Relaxed surfaces of PdAg (R-3m)

Miller indices refer to the conventional cell with roughly a = 2.8 Å, c = 13.9 Å. A slab's termination, or an adsorbate's site, needn't be the most stable one. Unless it was free, the lattice is the bulk crystal's, which may come from another functional.

A (01-12) slab (4 Ag and 4 Pd atoms), relaxed in RPBE:
8
Lattice="2.8842 0 0 0 5.0061 0 0 0 21.4667" pbc="T T F"
Ag 0 1.638 7.109
Pd 1.442 4.117 7.302
Ag 1.442 0.846 9.538
Pd 0 3.328 9.582
Ag 0 0.006 11.928
Pd 1.442 2.53 11.884
Pd 0 1.741 14.164
Ag 1.442 4.22 14.358

A (01-12) slab with H2O added as an adsorbate (8 Ag, 2 H, 1 O and 8 Pd atoms), relaxed in RPBE with the first 8 atoms held:
19
Lattice="-5.7685 0 0 -2.8842 -5.0061 0 0 0 21.4667" pbc="T T F"
Ag -5.768 -3.369 5.859
Ag -2.884 -3.369 5.859
Pd -4.326 -0.889 6.052
Pd -1.442 -0.889 6.052
Ag -7.211 -4.16 8.288
Ag -4.326 -4.16 8.288
Pd -5.768 -1.678 8.332
Pd -2.884 -1.678 8.332
Pd -4.325 -2.483 10.627
Pd -1.441 -2.482 10.624
Ag -5.766 -0.003 10.677
Ag -2.884 -0.003 10.677
Pd -5.767 -3.274 12.903
Pd -2.882 -3.274 12.904
Ag -4.324 -0.795 13.125
Ag -1.439 -0.794 13.112
H -4.206 -3.009 16.015
O -4.01 -2.298 16.646
H -3.257 -2.643 17.153

A (01-12) slab with NH3 added as an adsorbate (8 Ag, 3 H, 1 N and 8 Pd atoms), relaxed in RPBE with the first 8 atoms held:
20
Lattice="-5.7685 0 0 -2.8842 -5.0061 0 0 0 21.4667" pbc="T T F"
Ag -5.768 -3.369 5.859
Ag -2.884 -3.369 5.859
Pd -4.326 -0.889 6.052
Pd -1.442 -0.889 6.052
Ag -7.211 -4.16 8.288
Ag -4.326 -4.16 8.288
Pd -5.768 -1.678 8.332
Pd -2.884 -1.678 8.332
Ag -5.768 -4.994 10.647
Pd -4.305 -2.484 10.639
Pd -1.463 -2.484 10.639
Ag -2.884 -4.991 10.672
Pd -5.768 -3.26 12.884
Pd -2.884 -3.264 13.017
Ag -4.321 -0.785 13.051
Ag -1.447 -0.785 13.051
N -2.884 -3.37 15.342
H -2.884 -4.335 15.673
H -3.716 -2.899 15.697
H -2.053 -2.899 15.697

A (01-12) slab with NH3 added as an adsorbate (8 Ag, 3 H, 1 N and 8 Pd atoms), relaxed in RPBE with the first 8 atoms held:
20
Lattice="-5.7685 0 0 -2.8842 -5.0061 0 0 0 21.4667" pbc="T T F"
Ag -5.768 -3.369 5.859
Ag -2.884 -3.369 5.859
Pd -4.326 -0.889 6.052
Pd -1.442 -0.889 6.052
Ag -7.211 -4.16 8.288
Ag -4.326 -4.16 8.288
Pd -5.768 -1.678 8.332
Pd -2.884 -1.678 8.332
Pd -4.326 -2.475 10.618
Pd -1.442 -2.477 10.626
Ag -2.876 0 10.68
Ag -0.009 0 10.68
Pd -5.766 -3.258 12.892
Pd -2.886 -3.258 12.892
Ag -4.326 -0.783 13.073
Ag -1.442 -0.78 13.182
N -1.442 -0.714 15.794
H -2.269 -0.229 16.144
H -0.615 -0.229 16.144
H -1.442 -1.662 16.174
